Relaxed crystal structures

SiAs2Se5 (P63/mmc), relaxed in r2SCAN+rVV10:
{"group": "P6_3/mmc", "cell": {"a": 3.62, "c": 34.134}, "sites": [["Si", "2a", 0, 0, 0], ["As", "4f", "1/3", "2/3", 0.1956], ["Se", "2b", 0, 0, 0.25], ["Se", "4f", "1/3", "2/3", 0.5409], ["Se", "4f", "1/3", "2/3", 0.6511]]}

SiAs2Se5 (P21/m), relaxed in r2SCAN+rVV10:
{"group": "P2_1/m", "cell": {"a": 5.946, "b": 3.726, "c": 18.752, "beta": 97.21}, "sites": [["Si", "2e", 0.2155, 0.25, 0.2479], ["As", "2e", 0.6357, 0.25, 0.5776], ["As", "2e", 0.9511, 0.25, 0.9174], ["Se", "2e", 0.0219, 0.25, 0.7407], ["Se", "2e", 0.2558, 0.25, 0.517], ["Se", "2e", 0.3585, 0.25, 0.1416], ["Se", "2e", 0.518, 0.25, 0.3346], ["Se", "2e", 0.7613, 0.25, 0.0231]]}

SiAs2Se5 (P-1), relaxed in r2SCAN+rVV10:
{"group": "P-1", "cell": {"a": 12.084, "b": 8.617, "c": 16.898, "alpha": 82.71, "beta": 96.34, "gamma": 90.33}, "sites": [["Si", "2i", 0.9617, 0.1218, 0.0441], ["Si", "2i", 0.4608, 0.1236, 0.0431], ["Si", "2i", 0.2095, 0.3573, 0.0406], ["Si", "2i", 0.712, 0.3529, 0.0477], ["Se", "2i", 0.0426, 0.3349, 0.0924], ["Se", "2i", 0.5429, 0.3305, 0.0972], ["Se", "2i", 0.2884, 0.1186, 0.085], ["Se", "2i", 0.7913, 0.1149, 0.0919], ["Se", "2i", 0.0314, 0.8758, 0.0905], ["Se", "2i", 0.5252, 0.8751, 0.0911], ["Se", "2i", 0.2816, 0.58, 0.0868], ["Se", "2i", 0.7833, 0.576, 0.0942], ["As", "2i", 0.2434, 0.7314, 0.3867], ["As", "2i", 0.244, 0.2304, 0.3898], ["As", "2i", 0.4519, 0.5003, 0.3044], ["As", "2i", 0.4496, 1.0022, 0.3022], ["As", "2i", 0.7335, 1.0017, 0.3101], ["As", "2i", 0.7336, 0.4991, 0.3129], ["As", "2i", 0.9685, 0.7268, 0.3918], ["As", "2i", 0.9687, 0.2237, 0.3961], ["Se", "2i", 0.3926, 0.5443, 0.4304], ["Se", "2i", 0.3926, 0.0415, 0.4298], ["Se", "2i", 0.3014, 0.3326, 0.2621], ["Se", "2i", 0.2992, 0.8348, 0.2587], ["Se", "2i", 0.0931, 0.5815, 0.3234], ["Se", "2i", 0.0935, 0.0823, 0.3262], ["Se", "2i", 0.8692, 0.8334, 0.2663], ["Se", "2i", 0.8718, 0.3338, 0.2706], ["Se", "2i", 0.8301, 0.5424, 0.4403], ["Se", "2i", 0.829, 0.037, 0.4394], ["Se", "2i", 0.5991, 0.8229, 0.3691], ["Se", "2i", 0.6, 0.3201, 0.3721]]}

SiAs2Se5 (P-1), relaxed in r2SCAN+rVV10:
{"group": "P-1", "cell": {"a": 7.07, "b": 6.727, "c": 11.755, "alpha": 75.01, "beta": 80.66, "gamma": 58.38}, "sites": [["Si", "2i", 0.9911, 0.9609, 0.1262], ["As", "2i", 0.0206, 0.324, 0.2771], ["As", "2i", 0.5263, 0.3218, 0.2789], ["Se", "2i", 0.8415, 0.3164, 0.9895], ["Se", "2i", 0.2485, 0.9232, 0.2347], ["Se", "2i", 0.7262, 0.9146, 0.2456], ["Se", "2i", 0.747, 0.299, 0.4249], ["Se", "2i", 0.2592, 0.2716, 0.421]]}

SiAs2Se5 (P-1), relaxed in r2SCAN+rVV10:
{"group": "P-1", "cell": {"a": 9.414, "b": 7.46, "c": 6.257, "alpha": 85.49, "beta": 89.83, "gamma": 102.05}, "sites": [["Si", "2i", 0.949, 0.1478, 0.108], ["As", "2i", 0.2833, 0.3825, 0.4218], ["As", "2i", 0.3803, 0.6367, 0.9044], ["Se", "2i", 0.0271, 0.895, 0.2525], ["Se", "2i", 0.072, 0.4262, 0.2073], ["Se", "2i", 0.2863, 0.9018, 0.7734], ["Se", "2i", 0.382, 0.1837, 0.202], ["Se", "2i", 0.4128, 0.6814, 0.2869]]}

SiAs2Se5 (C2), relaxed in r2SCAN+rVV10:
{"group": "C2", "cell": {"a": 7.358, "b": 10.507, "c": 7.889, "beta": 57.1}, "sites": [["Si", "2a", 0, 0, 0], ["As", "4c", 0.1809, 0.2171, 0.2227], ["Se", "4c", 0.8488, 0.1293, 0.2791], ["Se", "4c", 0.7571, 0.8829, -0.0251], ["Se", "2b", 0, 0.3623, 0.5]]}

SiAs2Se5 (C2/m), relaxed in r2SCAN+rVV10:
{"group": "C2/m", "cell": {"a": 14.292, "b": 3.731, "c": 15.243, "beta": 92.01}, "sites": [["Si", "4i", 0.4185, 0, 0.251], ["As", "4i", 0.8035, 0, 0.0852], ["As", "4i", 0.7974, 0, 0.4112], ["Se", "4i", 0.3586, 0, 0.974], ["Se", "4i", 0.2632, 0, 0.2113], ["Se", "4i", -0.0072, 0, 0.1873], ["Se", "4i", 0.4394, 0, 0.3974], ["Se", "4i", 0.1666, 0, 0.4337]]}

SiAs2Se5 (P-1), relaxed in r2SCAN:
{"group": "P-1", "cell": {"a": 12.103, "b": 8.891, "c": 17.622, "alpha": 82.7, "beta": 82.1, "gamma": 90.04}, "sites": [["Si", "2i", 0.0361, 0.856, 0.0404], ["Si", "2i", 0.5348, 0.8563, 0.0414], ["Si", "2i", 0.7839, 0.6246, 0.0439], ["Si", "2i", 0.2861, 0.6223, 0.037], ["Se", "2i", 0.9532, 0.6266, 0.0872], ["Se", "2i", 0.4544, 0.624, 0.0823], ["Se", "2i", 0.7004, 0.8302, 0.0906], ["Se", "2i", 0.2053, 0.8285, 0.0838], ["Se", "2i", 0.9711, 0.073, 0.0881], ["Se", "2i", 0.4635, 0.0713, 0.0879], ["Se", "2i", 0.7168, 0.3845, 0.0922], ["Se", "2i", 0.2192, 0.3824, 0.0847], ["As", "2i", 0.2838, 0.7287, 0.3888], ["As", "2i", 0.2839, 0.2317, 0.3854], ["As", "2i", 0.518, 0.5008, 0.3054], ["As", "2i", 0.518, -0.0008, 0.3079], ["As", "2i", 0.799, -0.0013, 0.3128], ["As", "2i", 0.8004, 0.5001, 0.3111], ["As", "2i", 0.0037, 0.7258, 0.3923], ["As", "2i", 0.0045, 0.227, 0.3896], ["Se", "2i", 0.4173, 0.543, 0.4275], ["Se", "2i", 0.4166, 0.0483, 0.4284], ["Se", "2i", 0.3852, 0.3364, 0.2632], ["Se", "2i", 0.3834, 0.8368, 0.2668], ["Se", "2i", 0.1546, 0.588, 0.328], ["Se", "2i", 0.1551, 0.0875, 0.3258], ["Se", "2i", 0.9494, 0.8347, 0.2718], ["Se", "2i", 0.9507, 0.3367, 0.269], ["Se", "2i", 0.8513, 0.5429, 0.4341], ["Se", "2i", 0.8518, 0.0456, 0.4344], ["Se", "2i", 0.6454, 0.827, 0.3712], ["Se", "2i", 0.646, 0.3287, 0.3685]]}

SiAs2Se5 (C2/m), relaxed in r2SCAN:
{"group": "C2/m", "cell": {"a": 14.927, "b": 3.742, "c": 15.447, "beta": 92.12}, "sites": [["Si", "4i", 0.4141, 0, 0.2516], ["As", "4i", 0.8034, 0, 0.084], ["As", "4i", 0.7953, 0, 0.412], ["Se", "4i", 0.3519, 0, 0.9712], ["Se", "4i", 0.2664, 0, 0.2087], ["Se", "4i", 0.987, 0, 0.1914], ["Se", "4i", 0.4309, 0, 0.3969], ["Se", "4i", 0.1693, 0, 0.4353]]}

SiAs2Se5 (P21/c), relaxed in r2SCAN+rVV10:
{"group": "P2_1/c", "cell": {"a": 9.366, "b": 9.435, "c": 12.949, "beta": 131.23}, "sites": [["Si", "4e", 0.1426, 0.2296, 0.4424], ["As", "4e", 0.1292, 0.6253, 0.9689], ["As", "4e", 0.2471, 0.5836, 0.3557], ["Se", "4e", 0.088, 0.1305, 0.2564], ["Se", "4e", 0.1503, 0.7171, 0.628], ["Se", "4e", 0.3091, 0.077, 0.6235], ["Se", "4e", 0.3306, 0.0752, 0.0417], ["Se", "4e", 0.402, 0.7164, 0.0107]]}

SiAs2Se5 (P21/c), relaxed in r2SCAN:
{"group": "P2_1/c", "cell": {"a": 9.611, "b": 9.482, "c": 13.329, "beta": 131.07}, "sites": [["Si", "4e", 0.1348, 0.2268, 0.4391], ["As", "4e", 0.1272, 0.6293, 0.9698], ["As", "4e", 0.2436, 0.5808, 0.357], ["Se", "4e", 0.0829, 0.1276, 0.2589], ["Se", "4e", 0.148, 0.7183, 0.6265], ["Se", "4e", 0.2984, 0.0746, 0.6152], ["Se", "4e", 0.3219, 0.0805, 0.0336], ["Se", "4e", 0.3916, 0.7209, 0.0083]]}
